Relaxed structures: Pnnm Ti2Se(010) on P-3m1 MgBr2(0001)

2 cells of Ti2Se(010) on 6 of MgBr2(0001), with [001] along [1-100]; the film is strained by −2.0% and −3.5% in the plane and +2.4% along its normal. The learned potential PET-MAD placed the film on the substrate, for up to three pairs of terminations. DFT then relaxed up to 6 Å on each side of the interface, with the rest of the substrate held and the rest of the film rigid, and the same atoms of each slab alone.

The interface (36 Br, 18 Mg, 24 Se and 48 Ti atoms), relaxed in r2SCAN+rVV10:
126
Lattice="0 6.6227 0 -11.4709 0 0 0 0 46.08" pbc="T T F"
Br -9.557 1.105 6.902
Br -5.733 1.105 6.902
Br -1.91 1.105 6.902
Br -11.469 4.416 6.902
Br -7.645 4.416 6.902
Br -3.821 4.416 6.902
Mg -7.647 0.002 8.405
Mg -3.823 0.002 8.405
Mg 0 0.002 8.405
Mg -9.559 3.314 8.405
Mg -5.735 3.314 8.405
Mg -1.912 3.314 8.405
Br -11.468 2.209 9.9
Br -7.645 2.209 9.9
Br -3.821 2.209 9.9
Br -9.557 5.52 9.9
Br -5.733 5.52 9.9
Br -1.909 5.52 9.9
Br -9.559 1.104 13.16
Br -5.735 1.104 13.16
Br -1.912 1.104 13.16
Br -7.647 4.415 13.16
Br -3.824 4.415 13.16
Br 0 4.415 13.16
Mg -7.647 0 14.657
Mg -3.824 0 14.657
Mg 0 0 14.657
Mg -9.559 3.311 14.657
Mg -5.735 3.311 14.657
Mg -1.912 3.311 14.657
Br -7.647 2.208 16.155
Br -3.824 2.208 16.155
Br 0 2.208 16.155
Br -9.559 5.519 16.155
Br -5.735 5.519 16.155
Br -1.912 5.519 16.155
Br -9.554 1.096 19.224
Br -7.606 4.389 19.319
Br -0.12 4.392 19.29
Br -2.038 1.036 19.387
Br -5.704 1.082 19.452
Br -3.893 4.354 19.476
Mg -9.588 3.275 20.72
Mg -0.013 6.618 20.713
Mg -7.674 6.611 20.814
Mg -1.953 3.251 20.881
Mg -5.815 3.291 20.972
Mg -3.88 6.55 21.001
Br -9.608 5.488 22.132
Br -0.022 2.153 22.209
Br -7.726 2.17 22.337
Br -1.963 5.438 22.458
Br -5.82 5.478 22.483
Br -3.814 2.139 22.552
Se -9.971 2.052 25.294
Ti -2.677 2.062 25.32
Ti -2.607 5.374 25.288
Se -10.011 5.364 25.353
Ti -0.354 0.414 25.948
Ti -0.355 3.695 25.945
Ti -6.341 2.058 26.291
Ti -6.349 5.369 26.274
Se -4.329 0.395 26.389
Se -4.329 3.723 26.392
Ti -8.58 0.398 26.671
Ti -8.58 3.711 26.67
Se -1.495 2.055 27.49
Se -1.492 5.367 27.487
Ti -10.45 2.053 28.047
Ti -10.454 5.365 28.064
Ti -5.984 0.399 28.484
Se -7.869 2.055 28.465
Ti -3.764 2.057 28.543
Ti -5.984 3.714 28.485
Se -7.87 5.366 28.464
Ti -3.759 5.369 28.547
Ti -0.962 0.401 29.369
Ti -0.962 3.709 29.369
Ti -9.134 0.397 29.997
Ti -9.134 3.707 29.997
Ti -4.091 0.403 30.788
Ti -6.379 2.059 30.758
Ti -4.091 3.714 30.788
Ti -6.379 5.37 30.758
Se -2.231 2.055 30.899
Se -2.231 5.367 30.899
Ti -11.13 2.058 31.3
Ti -11.13 5.369 31.3
Se -8.647 2.046 31.891
Se -8.647 5.357 31.891
Se -5.846 0.405 32.709
Ti -1.521 0.397 32.697
Se -5.846 3.716 32.709
Ti -1.521 3.709 32.697
Ti -3.982 2.055 33.187
Ti -3.982 5.367 33.187
Ti -9.715 0.399 33.553
Ti -9.715 3.711 33.553
Ti -7.261 2.058 34.02
Se -0.107 2.054 34.022
Ti -7.261 5.37 34.02
Se -0.107 5.366 34.022
Se -2.901 0.401 34.798
Se -2.901 3.712 34.798
Ti -5.386 0.402 35.417
Ti -5.386 3.713 35.417
Se -7.989 0.401 35.776
Se -7.989 3.712 35.776
Ti -0.657 0.398 35.982
Ti -9.849 2.056 35.966
Ti -0.657 3.71 35.982
Ti -9.849 5.367 35.966
Ti -3.35 2.057 36.693
Ti -3.35 5.369 36.693
Ti -6.715 2.058 37.297
Ti -6.715 5.37 37.297
Ti -9.385 0.399 38.101
Ti -9.385 3.71 38.101
Ti -0.214 2.055 38.163
Ti -0.214 5.367 38.163
Ti -4.784 0.406 38.321
Ti -4.784 3.717 38.321
Se -2.195 0.401 38.363
Se -2.195 3.713 38.363
Se -7.107 0.402 39.257
Se -7.107 3.713 39.257

The strained slab of Pnnm Ti2Se(010) alone (24 Se and 48 Ti atoms), relaxed in r2SCAN+rVV10:
72
Lattice="0 6.6227 0 -11.4709 0 0 0 0 28" pbc="T T F"
Se -10.065 2.055 6.972
Se -10.066 5.367 6.972
Ti -2.723 2.055 7.109
Ti -2.724 5.368 7.109
Ti -0.435 0.4 7.626
Ti -0.435 3.711 7.626
Ti -6.406 2.055 8.037
Ti -6.406 5.367 8.037
Se -4.396 0.4 8.174
Se -4.396 3.711 8.173
Ti -8.662 0.399 8.37
Ti -8.662 3.711 8.37
Se -1.537 2.055 9.234
Se -1.537 5.366 9.234
Ti -10.508 2.054 9.757
Ti -10.508 5.365 9.757
Ti -6.062 0.4 10.235
Se -7.944 2.055 10.183
Ti -6.062 3.711 10.235
Se -7.944 5.366 10.183
Ti -3.817 2.057 10.292
Ti -3.817 5.368 10.292
Ti -1.008 0.4 11.112
Ti -1.008 3.711 11.112
Ti -9.2 0.397 11.726
Ti -9.2 3.708 11.726
Ti -4.153 0.403 12.525
Ti -6.442 2.058 12.495
Ti -4.153 3.714 12.525
Ti -6.442 5.37 12.495
Se -2.293 2.055 12.636
Se -2.293 5.366 12.636
Ti -11.193 2.057 13.037
Ti -11.193 5.369 13.037
Se -8.71 2.046 13.628
Se -8.71 5.357 13.628
Se -5.908 0.405 14.446
Ti -1.584 0.397 14.434
Se -5.908 3.716 14.446
Ti -1.584 3.708 14.434
Ti -4.044 2.055 14.924
Ti -4.044 5.367 14.924
Ti -9.778 0.399 15.29
Ti -9.778 3.711 15.29
Ti -7.323 2.058 15.757
Se -0.17 2.054 15.759
Ti -7.323 5.369 15.757
Se -0.17 5.365 15.759
Se -2.963 0.401 16.535
Se -2.963 3.712 16.535
Ti -5.448 0.402 17.154
Ti -5.448 3.713 17.154
Se -8.051 0.4 17.513
Se -8.051 3.712 17.513
Ti -0.719 0.398 17.719
Ti -9.911 2.056 17.703
Ti -0.719 3.71 17.719
Ti -9.911 5.367 17.703
Ti -3.413 2.057 18.43
Ti -3.413 5.369 18.43
Ti -6.778 2.058 19.034
Ti -6.778 5.37 19.034
Ti -9.447 0.399 19.838
Ti -9.447 3.71 19.838
Ti -0.277 2.055 19.899
Ti -0.277 5.367 19.899
Ti -4.847 0.405 20.058
Se -2.257 0.401 20.1
Ti -4.847 3.717 20.058
Se -2.257 3.713 20.1
Se -7.17 0.402 20.994
Se -7.17 3.713 20.994

The interface (36 Br, 18 Mg, 24 Se and 48 Ti atoms), relaxed in r2SCAN+rVV10:
126
Lattice="0 6.6227 0 -11.4709 0 0 0 0 46.08" pbc="T T F"
Br -9.557 1.105 7.024
Br -5.733 1.105 7.024
Br -1.91 1.105 7.024
Br -11.469 4.416 7.024
Br -7.645 4.416 7.024
Br -3.821 4.416 7.024
Mg -7.647 0.002 8.527
Mg -3.823 0.002 8.527
Mg 0 0.002 8.527
Mg -9.559 3.314 8.527
Mg -5.735 3.314 8.527
Mg -1.912 3.314 8.527
Br -11.468 2.209 10.022
Br -7.645 2.209 10.022
Br -3.821 2.209 10.022
Br -9.557 5.52 10.022
Br -5.733 5.52 10.022
Br -1.909 5.52 10.022
Br -9.559 1.104 13.282
Br -5.735 1.104 13.282
Br -1.912 1.104 13.282
Br -7.647 4.415 13.282
Br -3.824 4.415 13.282
Br 0 4.415 13.282
Mg -7.647 0 14.779
Mg -3.824 0 14.779
Mg 0 0 14.779
Mg -9.559 3.311 14.779
Mg -5.735 3.311 14.779
Mg -1.912 3.311 14.779
Br -7.647 2.208 16.276
Br -3.824 2.208 16.276
Br 0 2.208 16.276
Br -9.559 5.519 16.276
Br -5.735 5.519 16.276
Br -1.912 5.519 16.276
Br -9.48 1.106 19.428
Br -1.954 1.106 19.397
Br -11.448 4.43 19.368
Br -5.738 1.122 19.534
Br -7.603 4.424 19.506
Br -3.876 4.383 19.467
Mg -11.449 6.621 20.848
Mg -9.536 3.331 20.919
Mg -1.895 3.31 20.866
Mg -3.831 6.618 20.939
Mg -7.656 0.003 21.032
Mg -5.731 3.311 21.066
Br -11.445 2.199 22.28
Br -1.927 5.511 22.327
Br -9.595 5.516 22.447
Br -7.648 2.216 22.543
Br -5.718 5.529 22.519
Br -3.759 2.206 22.555
Se -0.747 0.547 25.205
Se -0.744 3.878 25.204
Se -5.688 0.555 25.977
Ti -3.119 0.651 25.989
Ti -3.118 3.775 25.988
Se -5.688 3.869 25.976
Ti -7.679 2.212 26.159
Ti -7.677 5.524 26.205
Ti -9.949 0.583 26.336
Ti -9.948 3.841 26.336
Ti -1.188 2.213 27.116
Ti -1.231 5.524 27.124
Ti -4.578 2.212 27.696
Ti -4.529 5.523 27.682
Ti -7.294 0.557 28.376
Ti -7.294 3.866 28.376
Ti -9.558 5.524 28.449
Ti -9.56 2.212 28.467
Se -11.415 0.556 28.67
Se -11.415 3.871 28.67
Ti -2.552 0.557 29.011
Ti -2.552 3.869 29.011
Se -5.048 0.551 29.581
Se -5.048 3.873 29.581
Se -7.827 2.21 30.389
Ti -0.696 2.215 30.429
Se -7.831 5.521 30.386
Ti -0.695 5.526 30.43
Ti -9.696 0.554 30.881
Ti -9.696 3.865 30.881
Ti -3.964 2.211 31.246
Ti -3.964 5.522 31.246
Ti -6.423 0.554 31.731
Se -2.099 0.564 31.721
Ti -6.423 3.865 31.731
Se -2.099 3.875 31.721
Se -10.767 2.2 32.543
Se -10.767 5.511 32.543
Ti -8.281 2.206 33.13
Ti -8.281 5.518 33.13
Se -5.714 2.214 33.53
Se -5.714 5.525 33.53
Ti -3.855 0.56 33.643
Ti -3.855 3.871 33.643
Ti -1.565 2.215 33.675
Ti -1.565 5.526 33.675
Ti -10.276 0.55 34.443
Ti -10.276 3.862 34.443
Ti -7.031 0.556 35.025
Ti -7.031 3.867 35.025
Ti -1.991 0.556 35.893
Ti -4.25 2.214 35.902
Se -0.108 2.21 35.947
Ti -1.991 3.868 35.893
Ti -4.25 5.526 35.902
Se -0.108 5.522 35.947
Ti -9.025 2.207 36.404
Ti -9.025 5.518 36.404
Se -6.536 2.213 36.901
Se -6.536 5.524 36.901
Ti -10.845 0.552 37.736
Ti -10.845 3.864 37.736
Se -3.633 0.556 38.01
Se -3.633 3.867 38.01
Ti -1.653 2.209 38.065
Ti -1.653 5.521 38.065
Ti -7.701 0.556 38.43
Ti -7.701 3.868 38.43
Ti -5.371 2.21 39.007
Ti -5.371 5.521 39.007
Se -9.519 2.211 39.168
Se -9.519 5.522 39.168

The strained slab of Pnnm Ti2Se(010) alone (24 Se and 48 Ti atoms), relaxed in r2SCAN+rVV10:
72
Lattice="0 6.6227 0 -11.4709 0 0 0 0 28" pbc="T T F"
Se -0.752 0.563 6.968
Se -0.752 3.867 6.968
Ti -3.095 0.5 7.849
Se -5.673 0.558 7.817
Se -5.673 3.868 7.817
Ti -3.095 3.927 7.849
Ti -7.661 2.213 8.045
Ti -7.665 5.524 8.044
Ti -9.955 0.557 8.14
Ti -9.955 3.871 8.141
Ti -1.189 2.215 8.925
Ti -1.168 5.526 8.919
Ti -4.525 2.213 9.529
Ti -4.551 5.524 9.534
Ti -7.272 0.557 10.226
Ti -7.272 3.867 10.226
Ti -9.541 2.214 10.277
Ti -9.539 5.525 10.279
Se -11.396 0.559 10.485
Se -11.396 3.87 10.485
Ti -2.529 0.558 10.837
Ti -2.529 3.872 10.837
Se -5.026 0.561 11.42
Se -5.026 3.866 11.42
Se -7.811 2.211 12.22
Ti -0.67 2.216 12.248
Se -7.81 5.523 12.22
Ti -0.669 5.528 12.249
Ti -9.674 0.555 12.709
Ti -9.674 3.867 12.709
Ti -3.942 2.212 13.073
Ti -3.942 5.524 13.073
Se -2.077 0.565 13.548
Se -2.077 3.876 13.548
Ti -6.401 0.556 13.558
Ti -6.401 3.867 13.558
Se -10.745 2.201 14.37
Se -10.745 5.513 14.37
Ti -8.259 2.208 14.957
Ti -8.259 5.519 14.957
Se -5.692 2.216 15.357
Se -5.692 5.527 15.357
Ti -3.833 0.561 15.471
Ti -1.543 2.216 15.502
Ti -3.833 3.873 15.471
Ti -1.543 5.528 15.502
Ti -10.254 0.552 16.27
Ti -10.254 3.863 16.27
Ti -7.009 0.557 16.852
Ti -7.009 3.869 16.852
Ti -1.969 0.558 17.72
Ti -4.228 2.216 17.729
Ti -1.969 3.869 17.72
Ti -4.228 5.527 17.729
Se -0.086 2.212 17.774
Se -0.086 5.523 17.774
Ti -9.004 2.208 18.231
Ti -9.004 5.52 18.231
Se -6.514 2.214 18.729
Se -6.514 5.525 18.729
Ti -10.823 0.554 19.563
Ti -10.823 3.865 19.563
Se -3.611 0.557 19.837
Se -3.611 3.869 19.837
Ti -1.631 2.211 19.892
Ti -1.631 5.522 19.892
Ti -7.679 0.558 20.258
Ti -7.679 3.869 20.258
Ti -5.349 2.211 20.834
Ti -5.349 5.523 20.834
Se -9.497 2.212 20.995
Se -9.497 5.524 20.995

The interface (36 Br, 18 Mg, 24 Se and 48 Ti atoms), relaxed in r2SCAN+rVV10:
126
Lattice="0 6.6227 0 -11.4709 0 0 0 0 48" pbc="T T F"
Br -9.557 1.105 6.909
Br -5.733 1.105 6.909
Br -1.91 1.105 6.909
Br -11.469 4.416 6.909
Br -7.645 4.416 6.909
Br -3.821 4.416 6.909
Mg -7.647 0.002 8.412
Mg -3.823 0.002 8.412
Mg 0 0.002 8.412
Mg -9.559 3.314 8.412
Mg -5.735 3.314 8.412
Mg -1.912 3.314 8.412
Br -11.468 2.209 9.907
Br -7.645 2.209 9.907
Br -3.821 2.209 9.907
Br -9.557 5.52 9.907
Br -5.733 5.52 9.907
Br -1.909 5.52 9.907
Br -9.559 1.104 13.167
Br -5.735 1.104 13.167
Br -1.912 1.104 13.167
Br -7.647 4.415 13.167
Br -3.824 4.415 13.167
Br 0 4.415 13.167
Mg -7.647 0 14.664
Mg -3.824 0 14.664
Mg 0 0 14.664
Mg -9.559 3.311 14.664
Mg -5.735 3.311 14.664
Mg -1.912 3.311 14.664
Br -7.647 2.208 16.162
Br -3.824 2.208 16.162
Br 0 2.208 16.162
Br -9.559 5.519 16.162
Br -5.735 5.519 16.162
Br -1.912 5.519 16.162
Br -9.479 1.066 19.331
Br -1.956 1.085 19.286
Br -11.438 4.41 19.276
Br -5.74 1.116 19.437
Br -7.595 4.408 19.411
Br -3.873 4.412 19.368
Mg 0 6.597 20.734
Mg -9.522 3.293 20.798
Mg -1.93 3.304 20.757
Mg -3.822 0.001 20.887
Mg -7.618 6.615 20.936
Mg -5.716 3.309 20.979
Br -11.464 2.181 22.147
Br -1.886 5.496 22.272
Br -7.681 2.202 22.45
Br -3.764 2.202 22.397
Br -9.567 5.497 22.357
Br -5.714 5.522 22.448
Se -0.225 0.517 25.122
Se -0.22 3.833 25.121
Ti -9.959 2.171 25.944
Ti -9.945 5.49 25.907
Ti -1.455 2.176 26.548
Ti -1.464 5.485 26.55
Se -8.386 0.516 27.039
Se -8.39 3.834 27.038
Ti -11.013 0.513 27.814
Ti -11.012 3.835 27.814
Ti -4.078 2.176 28.228
Ti -4.077 5.487 28.23
Se -2.148 0.519 28.305
Se -2.148 3.83 28.305
Ti -6.283 0.518 28.433
Ti -6.284 3.833 28.432
Ti -9.018 2.174 29.048
Ti -9.017 5.486 29.049
Ti -0.83 2.172 29.793
Ti -0.829 5.483 29.792
Ti -3.629 0.523 30.491
Ti -5.913 2.176 30.526
Ti -3.629 3.834 30.491
Ti -5.913 5.487 30.527
Se -7.785 0.52 30.659
Se -7.785 3.831 30.658
Ti -10.343 0.519 31.053
Ti -10.344 3.831 31.052
Se -1.359 0.512 31.642
Se -1.359 3.823 31.642
Ti -8.484 2.175 32.451
Se -4.162 2.186 32.463
Ti -8.484 5.486 32.451
Se -4.162 5.497 32.463
Ti -6.024 0.52 32.943
Ti -6.024 3.832 32.943
Ti -0.292 2.177 33.307
Ti -0.292 5.489 33.307
Se -9.898 0.53 33.783
Ti -2.752 0.52 33.792
Se -9.898 3.841 33.783
Ti -2.752 3.832 33.792
Se -7.095 2.167 34.605
Se -7.095 5.478 34.605
Ti -4.609 2.174 35.179
Ti -4.609 5.486 35.179
Se -2.06 2.178 35.585
Se -2.06 5.489 35.585
Ti -0.189 0.522 35.696
Ti -9.378 2.177 35.704
Ti -0.189 3.833 35.696
Ti -9.378 5.489 35.704
Ti -6.584 0.515 36.476
Ti -6.584 3.826 36.476
Ti -3.308 0.519 37.174
Ti -3.308 3.83 37.174
Ti -0.603 2.178 37.801
Ti -0.603 5.489 37.801
Ti -9.862 0.519 37.923
Ti -9.863 3.83 37.923
Se -7.939 2.173 37.955
Se -7.939 5.485 37.955
Ti -5.325 2.171 38.4
Ti -5.325 5.482 38.4
Se -2.703 2.172 39.188
Se -2.703 5.483 39.188
Ti -7.173 0.517 39.676
Ti -7.173 3.828 39.676
Ti -4.301 0.517 40.224
Ti -4.301 3.829 40.224
Se -5.975 2.173 41.169
Se -5.975 5.484 41.169

The strained slab of Pnnm Ti2Se(010) alone (24 Se and 48 Ti atoms), relaxed in r2SCAN+rVV10:
72
Lattice="0 6.6227 0 -11.4709 0 0 0 0 30.24" pbc="T T F"
Se -0.192 0.518 7.045
Se -0.192 3.83 7.045
Ti -9.952 2.174 7.946
Ti -9.952 5.485 7.946
Ti -1.411 2.174 8.515
Ti -1.411 5.485 8.515
Se -8.372 0.518 9.047
Se -8.372 3.83 9.047
Ti -10.994 0.518 9.807
Ti -10.994 3.829 9.807
Ti -4.054 2.175 10.241
Ti -4.054 5.487 10.241
Se -2.125 0.518 10.276
Se -2.125 3.83 10.276
Ti -6.263 0.52 10.433
Ti -6.263 3.831 10.433
Ti -9.002 2.174 11.051
Ti -9.002 5.486 11.051
Ti -0.808 2.172 11.782
Ti -0.808 5.483 11.782
Ti -3.601 0.523 12.486
Ti -5.889 2.176 12.527
Ti -3.601 3.834 12.486
Ti -5.889 5.487 12.527
Se -7.762 0.519 12.657
Se -7.762 3.831 12.657
Ti -10.321 0.519 13.053
Ti -10.321 3.831 13.053
Se -1.334 0.512 13.639
Se -1.334 3.823 13.639
Ti -8.459 2.175 14.448
Ti -8.459 5.486 14.448
Se -4.137 2.185 14.46
Se -4.137 5.497 14.46
Ti -5.999 0.52 14.94
Ti -5.999 3.832 14.94
Ti -0.266 2.177 15.304
Ti -0.266 5.489 15.304
Se -9.873 0.53 15.78
Ti -2.726 0.52 15.789
Se -9.873 3.841 15.78
Ti -2.726 3.832 15.789
Se -7.07 2.166 16.602
Se -7.07 5.478 16.602
Ti -4.583 2.174 17.176
Ti -4.583 5.486 17.176
Se -2.035 2.177 17.582
Se -2.035 5.489 17.582
Ti -0.163 0.522 17.693
Ti -9.352 2.177 17.701
Ti -0.163 3.833 17.693
Ti -9.352 5.489 17.701
Ti -6.559 0.515 18.472
Ti -6.559 3.826 18.472
Ti -3.282 0.519 19.171
Ti -3.282 3.83 19.171
Ti -0.577 2.178 19.798
Ti -0.577 5.489 19.798
Ti -9.837 0.519 19.92
Ti -9.837 3.83 19.92
Se -7.914 2.173 19.951
Se -7.914 5.484 19.951
Ti -5.3 2.171 20.397
Ti -5.3 5.482 20.397
Se -2.677 2.172 21.185
Se -2.677 5.483 21.185
Ti -7.148 0.517 21.673
Ti -7.148 3.828 21.673
Ti -4.276 0.517 22.221
Ti -4.276 3.829 22.221
Se -5.949 2.173 23.166
Se -5.949 5.484 23.166
